Relaxed structures from a DFT study of one Ga atom on free-standing monolayer h-BN with a Stone-Wales defect

They can include metastable forms and reference structures, such as a clean host or a free molecule. Learned potentials proposed many of the starting structures, and made any amorphous part.

A slab (B36GaN36, net moment 1 μB), relaxed in r2SCAN+rVV10:
73
Lattice="14.9964 0 0 -7.4982 12.9873 0 0 0 14" pbc="T T F"
N 5.561 8.16 5.842
N 6.764 10.247 5.826
N 4.262 10.344 5.75
B 5.517 10.988 5.84
B 6.822 8.837 5.859
B 4.304 8.908 5.866
N 8.109 8.21 6.044
B 3.075 11.129 6.017
N 3.065 8.249 6.132
B 7.924 11.076 6.116
N 6.888 6.068 6.249
B 5.613 6.768 6.161
B 8.144 6.777 6.198
B 1.824 9.004 6.238
B 9.322 9.004 6.201
N 1.813 10.445 6.151
N -5.739 10.466 6.241
N 5.67 12.389 6.163
N 3.166 12.57 6.204
B 11.972 0.254 6.295
B 0.571 11.18 6.323
B 7.141 12.514 6.293
B 9.406 0.315 6.365
N 9.404 6.074 6.352
B 10.629 6.831 6.427
N -4.417 8.291 6.369
N -0.7 10.49 6.417
N 0.613 12.619 6.397
B 6.85 0.355 6.547
N 12.03 1.705 6.501
N 9.454 1.753 6.479
B 10.741 2.448 6.506
B 8.187 2.481 6.54
N 8.179 3.921 6.494
N 10.705 3.902 6.533
B 6.917 4.648 6.48
B 9.438 4.628 6.453
N 4.374 6.118 6.454
B 3.118 6.854 6.459
N -1.935 8.334 6.542
N 0.578 8.322 6.469
B -0.683 9.047 6.476
B -3.198 9.061 6.461
N -3.244 10.523 6.479
B -1.966 11.218 6.496
B -4.532 11.26 6.461
N 0.324 0.68 6.593
N 6.91 1.791 6.625
B 11.94 4.648 6.64
N -3.112 6.111 6.59
B -1.897 6.886 6.644
N -1.949 12.66 6.587
B 4.283 0.406 6.746
B 13.292 2.452 6.711
N 5.667 3.968 6.701
B 0.611 6.901 6.706
N -4.556 12.734 6.671
B 5.668 2.526 6.766
N -1.788 3.931 6.81
B 4.426 4.725 6.775
N -0.639 6.188 6.812
N 1.887 6.208 6.8
B 1.773 0.687 6.856
N 4.404 1.845 6.932
N -0.332 1.924 6.87
B -0.599 4.755 6.982
N 3.201 4.085 7.134
B 1.937 4.816 7.117
B 0.761 2.748 7.248
B 3.233 2.651 7.184
N 1.99 2.01 7.337
N 0.676 4.152 7.288
Ga 6.554 11.059 8.25

A slab (B36GaN36, net moment 1 μB), relaxed in r2SCAN+rVV10:
73
Lattice="14.9964 0 0 -7.4982 12.9873 0 0 0 14" pbc="T T F"
N 6.782 10.264 5.352
B 5.537 11.021 5.441
N 4.287 10.361 5.546
B 6.824 8.867 5.562
B 7.919 11.086 5.628
N 5.661 12.448 5.595
N 5.57 8.19 5.685
B 4.319 8.934 5.703
N 8.104 8.222 5.754
B 3.086 11.145 5.753
B 7.106 12.564 5.798
B 11.973 0.276 5.861
B 8.134 6.792 5.943
B 9.313 9.006 5.869
N -5.758 10.483 5.874
N 1.823 10.457 5.9
N 3.16 12.59 5.852
B 9.402 0.328 6.027
N 6.881 6.083 6.034
B 5.613 6.794 5.983
N -4.422 8.3 6.03
N 3.077 8.272 5.96
B 1.831 9.018 6.01
B 0.575 11.188 6.023
N 12.013 1.722 6.13
N 9.439 1.766 6.138
N 9.393 6.086 6.068
B 10.621 6.839 6.108
B -3.196 9.059 6.098
N -3.239 10.519 6.093
N -0.698 10.494 6.095
B -4.525 11.246 6.116
B -1.964 11.217 6.147
N 0.609 12.628 6.073
B 6.846 0.36 6.223
B 8.174 2.49 6.227
B 10.727 2.459 6.163
N 8.166 3.931 6.21
N 10.69 3.913 6.215
B 9.425 4.639 6.162
B 6.906 4.657 6.226
B 3.118 6.868 6.245
N -1.935 8.335 6.193
N 0.579 8.329 6.193
B -0.682 9.051 6.159
N 6.896 1.796 6.312
B 11.927 4.656 6.31
N -3.119 6.119 6.254
N 4.373 6.133 6.252
B -1.901 6.887 6.305
N -1.954 12.66 6.257
B 4.286 0.404 6.438
N 0.253 0.637 6.354
B 13.266 2.456 6.387
N 5.654 3.969 6.427
B 0.605 6.904 6.409
N -4.56 12.71 6.398
B 5.653 2.527 6.467
N -1.805 3.935 6.477
B 4.411 4.724 6.504
N -0.646 6.187 6.479
N 1.877 6.208 6.518
N 4.387 1.836 6.629
N -0.376 1.906 6.605
B -0.612 4.752 6.642
B 1.713 0.619 6.729
N 3.178 4.07 6.803
B 1.918 4.806 6.79
B 3.199 2.635 6.868
B 0.734 2.731 6.94
N 0.658 4.137 6.935
N 1.96 1.996 7.057
Ga -5.374 12.002 8.648

A slab (B36GaN36, net moment 1 μB), relaxed in r2SCAN+rVV10:
73
Lattice="14.9964 0 0 -7.4982 12.9873 0 0 0 14" pbc="T T F"
Ga 0.886 0.448 5.394
N 6.762 10.265 7.005
B 5.521 11.017 7.105
B 7.926 11.09 7.132
N 5.646 12.445 7.174
B 7.116 12.582 7.176
B 6.815 8.881 7.277
N 4.276 10.362 7.274
B 11.97 0.277 7.444
N 8.1 8.236 7.424
N -5.749 10.495 7.389
B 3.077 11.15 7.449
N 5.567 8.209 7.474
B 4.314 8.946 7.485
B 9.314 9.023 7.469
N 3.153 12.596 7.486
B 8.133 6.809 7.634
N 1.816 10.465 7.624
B 9.398 0.338 7.652
N 12.016 1.732 7.681
N 9.439 1.778 7.743
B 10.727 2.469 7.747
N 9.394 6.098 7.718
B 10.621 6.851 7.74
N -4.423 8.312 7.652
B -3.201 9.074 7.747
N -3.251 10.537 7.743
B 0.568 11.199 7.706
B -4.536 11.272 7.672
N 0.604 12.639 7.714
B 6.841 0.374 7.847
N 0.3 0.653 7.801
N 10.693 3.923 7.813
B 9.426 4.651 7.798
N 6.883 6.103 7.779
B 5.615 6.815 7.77
N 3.076 8.288 7.766
B 1.827 9.031 7.777
N -0.705 10.505 7.782
B -1.972 11.233 7.797
N 6.896 1.81 7.94
B 8.174 2.503 7.858
B 13.27 2.461 7.914
N 8.168 3.944 7.87
B 6.909 4.672 7.937
B 11.93 4.663 7.911
N -3.118 6.127 7.881
N -1.941 8.347 7.873
N 0.573 8.341 7.946
B -0.688 9.063 7.868
N -4.561 12.738 7.908
N -1.958 12.675 7.868
B 4.276 0.418 8.018
B -1.903 6.898 7.968
B 3.119 6.885 8.048
B 1.763 0.68 8.089
N -0.349 1.913 8.074
B 5.655 2.54 8.12
N -1.798 3.937 8.056
N 5.658 3.983 8.143
N 4.378 6.154 8.055
N 4.387 1.85 8.242
N -0.651 6.194 8.166
B 0.601 6.914 8.151
B 4.418 4.739 8.259
B -0.614 4.754 8.28
N 1.873 6.219 8.292
B 3.209 2.642 8.506
B 0.736 2.729 8.502
N 3.179 4.076 8.53
B 1.915 4.808 8.514
N 1.961 1.99 8.606
N 0.651 4.13 8.588

A slab (B36GaN36, net moment 1 μB), relaxed in r2SCAN+rVV10:
73
Lattice="14.9964 0 0 -7.4982 12.9873 0 0 0 14" pbc="T T F"
Ga 6.995 11.88 5.177
N 6.761 10.293 7.073
B 5.511 11.032 7.236
B 6.813 8.887 7.285
N 4.262 10.382 7.343
N 5.557 8.216 7.432
B 7.922 11.126 7.415
N 5.665 12.456 7.433
N 8.095 8.251 7.489
B 4.3 8.954 7.479
B 9.308 9.043 7.645
B 3.068 11.166 7.57
B 11.961 0.298 7.69
B 5.606 6.821 7.747
B 8.128 6.822 7.698
N -5.757 10.507 7.66
N 1.806 10.482 7.726
N 3.153 12.612 7.675
B 7.125 12.556 7.676
N 6.875 6.112 7.794
N 9.386 6.112 7.844
N -4.433 8.326 7.842
N 3.062 8.296 7.753
B 1.816 9.043 7.827
B 9.391 0.352 7.853
B 9.42 4.666 7.95
B 10.613 6.866 7.908
B 0.559 11.214 7.863
N 0.598 12.654 7.908
N 12.011 1.738 7.962
N 9.434 1.79 7.955
B 8.167 2.517 8.031
B 10.722 2.482 7.982
N 10.686 3.936 8.02
N 8.161 3.958 7.997
B 6.901 4.687 8.005
N 4.368 6.165 8.038
B 3.108 6.894 8.041
N -1.95 8.364 8.048
N 0.565 8.356 8.025
B -3.213 9.092 7.954
B -0.697 9.079 8.01
N -0.713 10.522 7.952
N -3.261 10.553 7.982
B -1.983 11.248 8.015
B -4.553 11.287 7.952
B 6.832 0.388 8.051
N 6.891 1.825 8.12
B 11.924 4.678 8.124
N -3.127 6.142 8.071
B -1.911 6.915 8.139
N -1.967 12.69 8.098
B 13.269 2.47 8.223
N 5.651 4.002 8.218
B 0.595 6.93 8.232
N -4.579 12.752 8.205
B 4.262 0.432 8.258
N 0.269 0.634 8.268
B 5.649 2.558 8.266
N -1.808 3.954 8.298
B 4.411 4.758 8.301
N -0.656 6.213 8.307
N 1.87 6.236 8.328
B 1.739 0.68 8.434
N 4.384 1.872 8.425
N -0.373 1.918 8.452
B -0.618 4.777 8.462
N 3.179 4.106 8.611
B 1.915 4.835 8.598
B 3.208 2.674 8.66
B 0.734 2.759 8.745
N 0.656 4.163 8.742
N 1.966 2.029 8.823

A slab (B36GaN36, net moment 1 μB), relaxed in r2SCAN+rVV10:
73
Lattice="14.9964 0 0 -7.4982 12.9873 0 0 0 14" pbc="T T F"
Ga -5.755 11.763 5.311
N 6.756 10.249 7.006
B 5.528 11.004 7.148
B 7.92 11.104 7.167
B 6.817 8.875 7.291
N 4.276 10.354 7.309
N 5.663 12.436 7.293
B 7.114 12.548 7.44
N 5.57 8.197 7.501
N 8.109 8.228 7.46
B 4.317 8.936 7.52
B 9.325 9.005 7.541
N -5.732 10.486 7.477
B 3.084 11.141 7.52
B 11.978 0.271 7.565
N 3.162 12.589 7.581
B 8.14 6.802 7.689
N 1.823 10.458 7.705
B 9.405 0.33 7.752
N 12.021 1.721 7.819
N 9.445 1.77 7.85
N 6.89 6.095 7.832
N 9.401 6.091 7.796
B 5.621 6.808 7.817
B 10.629 6.841 7.836
N -4.414 8.303 7.751
N 3.081 8.28 7.822
B 0.576 11.192 7.804
B -4.52 11.259 7.791
N 0.611 12.632 7.812
B 6.847 0.367 7.943
B 10.734 2.46 7.867
N 10.699 3.915 7.925
B 9.433 4.644 7.89
B 1.834 9.023 7.853
B -3.192 9.064 7.87
N -3.24 10.525 7.884
N -0.697 10.498 7.895
B -1.963 11.224 7.918
N 0.287 0.633 7.984
N 6.902 1.803 8.029
B 8.181 2.495 7.952
N 8.174 3.937 7.954
B 6.916 4.667 8.006
B 11.936 4.655 8.03
N -3.112 6.119 7.994
N -1.933 8.339 7.993
N 0.581 8.335 8.041
B -0.679 9.056 7.979
N -4.566 12.733 8.003
N -1.954 12.668 7.969
B 4.28 0.413 8.107
B 13.276 2.451 8.066
N 4.385 6.148 8.117
B -1.896 6.889 8.083
B 3.126 6.879 8.114
B 1.745 0.663 8.223
B 5.662 2.535 8.2
N -1.795 3.931 8.189
N 5.665 3.978 8.215
B 0.609 6.908 8.246
N 4.393 1.845 8.319
N -0.359 1.9 8.251
B 4.425 4.734 8.328
N -0.643 6.188 8.275
B -0.608 4.748 8.395
N 1.882 6.214 8.373
B 3.214 2.637 8.58
B 0.737 2.723 8.617
N 3.187 4.071 8.601
B 1.924 4.803 8.595
N 1.968 1.985 8.689
N 0.661 4.126 8.685

A slab (B36GaN36, net moment 1 μB), relaxed in r2SCAN+rVV10:
73
Lattice="14.9964 0 0 -7.4982 12.9873 0 0 0 14" pbc="T T F"
B 1.871 0.362 5.642
B 4.369 0.364 5.629
B 6.868 0.364 5.625
B 9.367 0.363 5.624
B 11.866 0.36 5.624
N 1.871 1.806 5.645
N 4.369 1.807 5.628
N 6.868 1.807 5.627
N 9.367 1.806 5.631
N 11.867 1.806 5.647
B 3.121 2.53 5.63
B 5.619 2.529 5.627
B 8.117 2.528 5.631
B 10.615 2.528 5.641
N -1.88 3.971 5.647
N 0.62 3.975 5.601
N 3.119 3.971 5.618
N 5.618 3.971 5.625
N 8.118 3.971 5.633
N 10.617 3.971 5.643
B -0.628 4.695 5.623
B 1.87 4.695 5.605
B 4.369 4.693 5.619
B 6.868 4.693 5.628
B 9.366 4.693 5.637
B 11.865 4.694 5.641
N -3.13 6.135 5.632
N -0.631 6.136 5.615
N 1.869 6.137 5.601
N 4.369 6.136 5.612
N 6.868 6.135 5.625
N 9.367 6.135 5.634
B -1.88 6.858 5.624
B 0.62 6.858 5.608
B 3.119 6.858 5.606
B 5.618 6.857 5.617
B 8.117 6.857 5.629
B 10.617 6.857 5.632
N -4.38 8.3 5.63
N -1.88 8.3 5.622
N 0.619 8.3 5.608
N 3.118 8.3 5.605
N 5.618 8.3 5.613
N 8.117 8.3 5.628
B -3.13 9.021 5.627
B -0.63 9.022 5.616
B 1.869 9.022 5.607
B 4.368 9.021 5.608
B 6.867 9.021 5.622
B 9.367 9.021 5.63
N -5.629 10.464 5.632
N -3.13 10.465 5.627
N -0.631 10.465 5.618
N 1.869 10.465 5.609
N 4.368 10.464 5.604
N 6.868 10.464 5.622
B -4.38 11.185 5.631
B -1.88 11.186 5.624
B 0.619 11.186 5.616
B 3.118 11.185 5.609
B 5.617 11.184 5.609
B 8.117 11.183 5.635
N -6.878 12.628 5.648
N -4.38 12.629 5.632
N -1.88 12.629 5.625
N 0.619 12.629 5.621
N 3.118 12.629 5.616
N 5.615 12.626 5.605
B 14.361 0.353 5.671
N -0.63 1.806 5.71
B 0.626 2.537 5.669
B 13.109 2.532 5.662
Ga -0.282 1.61 8.399

A slab (B36GaN36, net moment 1 μB), relaxed in r2SCAN+rVV10:
73
Lattice="14.9964 0 0 -7.4982 12.9873 0 0 0 14" pbc="T T F"
N 1.249 0.082 5.683
B -6.946 12.177 6.287
B 2.089 0.548 6.778
N 1.91 1.896 7.303
N -4.358 12.67 7.323
B 0.651 2.62 7.496
B 7.978 11.032 7.515
B -4.424 11.226 7.538
B 4.37 0.387 7.633
B 3.136 2.577 7.618
N 0.626 4.046 7.608
N 4.375 1.833 7.697
N -0.566 1.93 7.735
N -5.682 10.472 7.671
N -3.184 10.495 7.742
N -1.89 3.992 7.824
N 3.115 4.002 7.818
B -0.644 4.724 7.754
B 1.868 4.736 7.769
N -0.66 6.163 7.846
B -3.173 9.049 7.847
B -1.922 11.205 7.835
N -1.903 12.646 7.838
B 5.616 2.539 7.9
B 13.141 2.542 7.885
B 11.856 4.702 7.92
N -3.155 6.149 7.915
N 1.844 6.16 7.93
B -1.912 6.879 7.886
B 0.588 6.876 7.919
N -4.415 8.315 7.903
N -1.924 8.324 7.894
B -0.673 9.038 7.946
B 9.332 9.027 7.891
B 6.846 0.373 7.962
N 6.861 1.814 7.981
N 5.609 3.976 8.007
N 10.617 3.965 8.011
B 4.358 4.699 7.985
B 9.364 4.686 8.045
N 9.353 6.133 8.033
B 10.593 6.866 7.958
N 0.575 8.313 7.999
N 8.091 8.293 8.04
N 6.785 10.402 8
N -0.679 10.479 7.955
B 9.342 0.361 8.112
N 9.368 1.805 8.092
N 11.895 1.792 8.075
B 8.117 2.527 8.052
B 10.634 2.517 8.063
N 8.113 3.969 8.071
B 6.86 4.688 8.081
N 4.342 6.131 8.107
N 6.852 6.129 8.138
B 8.102 6.848 8.081
B 3.088 6.854 8.074
B 1.822 9.021 8.104
B 6.821 8.973 8.119
N 1.813 10.462 8.143
B 0.573 11.192 8.054
N 0.588 12.634 8.057
Ga 14.698 0.191 8.157
B 11.846 0.338 8.199
B 5.592 6.836 8.171
N 3.067 8.285 8.16
N 5.576 8.27 8.228
B 4.314 8.982 8.208
N 4.288 10.41 8.22
B 5.522 11.112 8.187
B 3.062 11.172 8.197
N 3.081 12.618 8.181
N 5.518 12.515 8.317

A slab (B36GaN36, net moment 1 μB), relaxed in r2SCAN+rVV10:
73
Lattice="14.9964 0 0 -7.4982 12.9873 0 0 0 14" pbc="T T F"
Ga -0.301 1.599 5.597
B 14.366 0.348 8.332
N -0.625 1.801 8.291
B 0.632 2.531 8.329
B 13.114 2.526 8.341
N -6.873 12.623 8.345
B 1.876 0.358 8.358
B 4.374 0.359 8.374
B 6.873 0.358 8.38
B 9.372 0.358 8.383
B 11.871 0.355 8.383
N 1.876 1.801 8.361
N 4.374 1.801 8.377
N 6.873 1.801 8.378
N 9.373 1.801 8.375
N 11.872 1.801 8.36
B 3.126 2.524 8.375
B 5.624 2.523 8.378
B 8.123 2.523 8.375
B 10.62 2.523 8.365
N -1.874 3.965 8.351
N 0.626 3.97 8.394
N 3.124 3.966 8.385
N 5.624 3.966 8.38
N 8.123 3.966 8.372
N 10.622 3.966 8.36
B -0.623 4.689 8.374
B 1.876 4.689 8.393
B 4.374 4.688 8.384
B 6.873 4.687 8.376
B 9.372 4.688 8.366
B 11.871 4.689 8.359
N -3.125 6.13 8.367
N -0.625 6.131 8.382
N 1.875 6.131 8.398
N 4.374 6.13 8.391
N 6.873 6.13 8.378
N 9.373 6.13 8.367
B -1.875 6.852 8.374
B 0.625 6.852 8.391
B 3.124 6.852 8.395
B 5.623 6.852 8.385
B 8.122 6.852 8.372
B 10.622 6.852 8.367
N -4.374 8.295 8.369
N -1.875 8.295 8.377
N 0.624 8.295 8.392
N 3.124 8.295 8.397
N 5.623 8.295 8.389
N 8.123 8.295 8.372
B -3.125 9.016 8.372
B -0.625 9.016 8.384
B 1.874 9.016 8.395
B 4.373 9.016 8.395
B 6.873 9.016 8.379
B 9.372 9.015 8.368
N -5.624 10.459 8.365
N -3.125 10.459 8.373
N -0.625 10.459 8.384
N 1.874 10.459 8.395
N 4.373 10.458 8.401
N 6.873 10.459 8.378
B -4.374 11.18 8.368
B -1.875 11.181 8.378
B 0.625 11.181 8.388
B 3.124 11.18 8.397
B 5.622 11.179 8.395
B 8.122 11.178 8.362
N -4.374 12.624 8.368
N -1.875 12.624 8.378
N 0.624 12.624 8.384
N 3.123 12.624 8.391
N 5.62 12.621 8.403

A slab (B36GaN36, net moment 1 μB), relaxed in r2SCAN+rVV10:
73
Lattice="14.9964 0 0 -7.4982 12.9873 0 0 0 14" pbc="T T F"
N 1.958 1.968 5.392
N 0.648 4.108 5.406
B 3.207 2.62 5.487
B 0.734 2.707 5.496
N 3.178 4.054 5.457
B 1.913 4.787 5.476
B -0.616 4.732 5.717
B 4.416 4.717 5.728
N 1.871 6.198 5.694
N 4.385 1.828 5.75
N 5.657 3.962 5.845
N -0.653 6.172 5.829
B 0.599 6.893 5.838
B 1.761 0.658 5.912
N -0.351 1.891 5.927
B 5.654 2.518 5.871
N -1.8 3.916 5.946
N 4.377 6.133 5.932
B 3.117 6.864 5.939
B 4.275 0.397 5.979
B -1.904 6.876 6.03
N 0.571 8.32 6.043
B 6.84 0.353 6.147
N 6.894 1.789 6.052
B 13.268 2.44 6.088
B 8.173 2.481 6.137
N 8.166 3.923 6.126
B 11.928 4.642 6.092
B 6.908 4.651 6.056
N -3.119 6.106 6.122
N -1.943 8.326 6.124
B -0.689 9.041 6.125
N -4.563 12.717 6.093
N -1.959 12.654 6.127
N 0.299 0.632 6.202
N 10.691 3.901 6.189
B 9.424 4.63 6.202
N 6.882 6.081 6.215
B 5.613 6.793 6.223
N 3.074 8.266 6.223
B 1.825 9.01 6.213
N -0.707 10.483 6.211
B -1.974 11.211 6.199
B 9.396 0.316 6.344
N 12.014 1.711 6.32
N 9.437 1.756 6.254
B 10.726 2.447 6.253
N 9.392 6.076 6.285
B 10.62 6.83 6.264
B -3.203 9.052 6.254
N -3.253 10.515 6.257
B 0.566 11.178 6.286
B -4.538 11.25 6.329
N 0.603 12.618 6.28
B 8.131 6.787 6.366
N -4.424 8.29 6.352
N 1.814 10.443 6.367
N 5.565 8.186 6.522
B 4.312 8.924 6.508
B 9.312 9.001 6.534
B 3.076 11.128 6.545
N 3.151 12.574 6.511
B 11.968 0.255 6.556
N 8.098 8.214 6.578
N -5.751 10.474 6.613
B 6.813 8.858 6.723
N 4.273 10.34 6.721
N 5.644 12.423 6.825
B 7.114 12.56 6.824
B 5.519 10.995 6.893
B 7.923 11.068 6.87
N 6.759 10.242 6.995
Ga 0.886 0.417 8.608

A slab (B36GaN36, net moment 1 μB), relaxed in r2SCAN+rVV10:
73
Lattice="14.9964 0 0 -7.4982 12.9873 0 0 0 14" pbc="T T F"
N 6.775 10.287 5.53
B 6.824 8.893 5.741
N 4.273 10.38 5.722
B 5.532 11.034 5.655
N 5.567 8.208 5.852
B 4.312 8.952 5.879
N 5.656 12.446 5.938
N 8.104 8.248 5.986
B 7.893 11.083 5.984
B 3.081 11.162 5.978
N 1.816 10.477 6.136
N 3.158 12.606 6.115
B 11.972 0.283 6.168
N 6.886 6.108 6.247
B 5.617 6.82 6.182
B 8.138 6.818 6.173
N 3.073 8.293 6.167
B 1.827 9.039 6.243
B 9.314 9.027 6.154
N -5.759 10.497 6.207
B 7.087 12.523 6.226
B 9.402 0.346 6.295
N 9.397 6.108 6.322
N -4.422 8.319 6.327
B 0.571 11.21 6.285
N 0.607 12.649 6.338
N 12.019 1.731 6.446
N 9.445 1.785 6.413
B 9.431 4.661 6.42
B 10.624 6.859 6.386
B -3.202 9.086 6.418
B -0.685 9.075 6.446
N -3.251 10.549 6.432
N -0.703 10.518 6.38
B -1.97 11.245 6.449
B -4.538 11.283 6.426
B 6.845 0.385 6.487
B 8.181 2.513 6.485
B 10.732 2.475 6.453
N 10.698 3.931 6.493
N 8.173 3.954 6.458
B 6.914 4.684 6.458
N -3.115 6.137 6.541
N 4.379 6.164 6.476
B 3.121 6.895 6.473
N -1.939 8.36 6.501
N 0.576 8.352 6.456
N -1.954 12.687 6.53
N 6.903 1.821 6.564
B 11.934 4.673 6.594
B -1.9 6.91 6.598
N -4.559 12.754 6.639
B 4.281 0.433 6.692
N 0.278 0.641 6.713
B 13.27 2.466 6.696
B 5.663 2.557 6.71
N 5.663 4 6.666
B 4.424 4.759 6.745
B 0.608 6.929 6.675
N -1.796 3.948 6.765
N -0.643 6.21 6.761
N 1.883 6.237 6.772
B 1.764 0.681 6.895
N -0.36 1.916 6.925
N 4.398 1.871 6.866
B -0.605 4.774 6.92
B 1.931 4.837 7.047
B 3.225 2.676 7.105
N 3.193 4.107 7.059
B 0.751 2.761 7.201
N 0.671 4.163 7.197
N 1.983 2.032 7.27
Ga 7.864 11.77 8.47

A slab (B36GaN36, net moment 1 μB), relaxed in r2SCAN+rVV10:
73
Lattice="14.9964 0 0 -7.4982 12.9873 0 0 0 14" pbc="T T F"
Ga 7.871 11.765 5.52
N 1.991 2.045 6.747
B 0.758 2.772 6.816
N 0.679 4.175 6.849
B 3.231 2.686 6.939
N 3.197 4.116 7.016
B 1.936 4.845 7.027
B 1.769 0.689 7.101
N -0.356 1.923 7.067
B -0.6 4.783 7.119
N 4.403 1.879 7.17
B 4.286 0.439 7.323
N 0.28 0.645 7.265
B 13.273 2.472 7.305
B 5.667 2.564 7.339
N -1.792 3.956 7.253
B 4.427 4.764 7.343
N -0.638 6.216 7.292
N 1.887 6.24 7.32
N 5.666 4.005 7.409
B 11.937 4.679 7.428
B -1.896 6.917 7.441
B 0.612 6.934 7.399
N -4.555 12.76 7.36
B 6.85 0.391 7.536
N 6.907 1.828 7.47
B 8.185 2.519 7.549
N 10.701 3.938 7.529
N -3.112 6.143 7.485
N -1.934 8.367 7.535
N -1.95 12.693 7.485
N 12.023 1.738 7.554
N 9.45 1.791 7.605
B 10.736 2.482 7.561
N 8.177 3.961 7.591
B 6.917 4.69 7.611
B 9.435 4.668 7.617
N 4.381 6.165 7.628
B 3.123 6.897 7.627
B 10.628 6.865 7.641
N 0.58 8.357 7.614
B -3.198 9.092 7.604
B -0.681 9.081 7.601
N -3.247 10.556 7.58
B -4.534 11.289 7.576
B -1.965 11.251 7.57
B 9.406 0.352 7.723
N 9.401 6.115 7.716
N -4.419 8.326 7.693
N -0.699 10.524 7.653
B 0.575 11.216 7.749
N 0.612 12.655 7.683
B 11.976 0.289 7.833
N 6.89 6.113 7.829
B 1.83 9.045 7.828
N -5.755 10.503 7.794
B 7.091 12.528 7.756
B 5.621 6.824 7.905
B 8.143 6.824 7.878
N 3.075 8.298 7.923
B 9.318 9.034 7.864
N 1.82 10.485 7.912
N 3.163 12.612 7.899
B 7.898 11.091 8.01
N 8.11 8.257 8.051
B 3.086 11.171 8.056
N 5.662 12.453 8.053
N 5.573 8.217 8.221
B 4.317 8.96 8.191
B 6.831 8.903 8.299
N 4.28 10.392 8.318
B 5.539 11.046 8.357
N 6.784 10.302 8.48
